Relaxed structures from a DFT study of the aqueous cleavage of the Si-Si bond of SiH(GeH3)2-SiH3 (a cluster model of SiGe) by water; 3 further explicit waters

They can include metastable forms and fragments. Learned potentials proposed many of the starting structures.

The reactants' complex (2 Ge, 18 H, 4 O and 2 Si atoms, singlet), relaxed in B3LYP-D4 in a continuum of water:
26
pbc="F F F"
Ge -2.011 -1.12 -1.342
Si 0.104 -1.324 -0.246
Ge -0.236 -1.378 2.123
Si 1.181 -3.288 -0.933
O -1.389 2.195 0.939
O 2.097 2.473 -0.747
O 1.21 2.156 1.846
O -0.5 2.401 -1.647
H -2.845 0.022 -0.728
H -2.809 -2.432 -1.181
H -1.843 -0.845 -2.851
H 0.957 -0.156 -0.59
H -1.375 -0.425 2.544
H 1.045 -0.956 2.876
H -0.615 -2.803 2.579
H 0.331 -4.465 -0.61
H 2.488 -3.454 -0.242
H 1.43 -3.281 -2.4
H -1.818 1.344 1.118
H -0.919 2.335 -0.752
H 1.197 2.455 -1.16
H 2.532 1.67 -1.07
H 1.485 1.293 2.19
H 1.622 2.222 0.949
H -0.823 3.236 -2.019
H -0.495 2.124 1.356

The products' complex (2 Ge, 18 H, 4 O and 2 Si atoms, singlet), relaxed in B3LYP-D4 in a continuum of water:
26
pbc="F F F"
Ge -1.418 1.817 2.042
Si -1.752 -0.433 1.294
Ge -2.761 -0.518 -0.876
Si 0.945 1.426 -1.978
O 3.012 -1.111 -0.615
O 2.134 -0.007 1.76
O -0.293 -1.239 1.308
O 0.619 -2.4 -0.893
H -2.771 2.448 2.439
H -0.496 1.852 3.281
H -0.782 2.705 0.954
H -2.668 -1.103 2.261
H -2.875 -1.972 -1.384
H -1.951 0.282 -1.916
H -4.182 0.083 -0.82
H 2.316 1.995 -1.979
H -0.017 2.48 -2.386
H 0.877 0.301 -2.942
H 2.799 -0.678 0.248
H 3.755 -1.703 -0.426
H 1.229 -0.391 1.679
H 2.003 0.95 1.679
H 0.606 0.947 -0.623
H 0.161 -2.058 -1.676
H 1.512 -1.969 -0.902
H -0.002 -1.706 0.47

An intermediate (2 Ge, 18 H, 4 O and 2 Si atoms, singlet), relaxed in B3LYP-D4 in a continuum of water:
26
pbc="F F F"
Ge 1.516 -1.261 -0.988
Si -0.742 -0.644 -1.501
Ge -0.817 1.061 -3.172
Si -1.587 -2.365 2.063
O 1.209 -0.023 2.667
O 1.282 2.997 -0.243
O -1.513 -0.064 -0.128
O -0.238 1.627 1.326
H 1.573 -2.371 0.084
H 2.25 -1.775 -2.247
H 2.301 -0.046 -0.447
H -1.472 -1.842 -1.998
H -2.254 1.58 -3.387
H 0.065 2.271 -2.793
H -0.29 0.51 -4.514
H -0.384 -2.226 3.003
H -1.335 -3.809 1.658
H -2.634 -2.616 3.138
H 0.651 -0.82 2.774
H 1.95 -0.314 2.11
H 1.024 2.79 -1.159
H 1.154 3.956 -0.159
H -1.647 -0.814 0.603
H -0.791 1.009 0.72
H 0.361 2.19 0.718
H 0.366 1 1.872
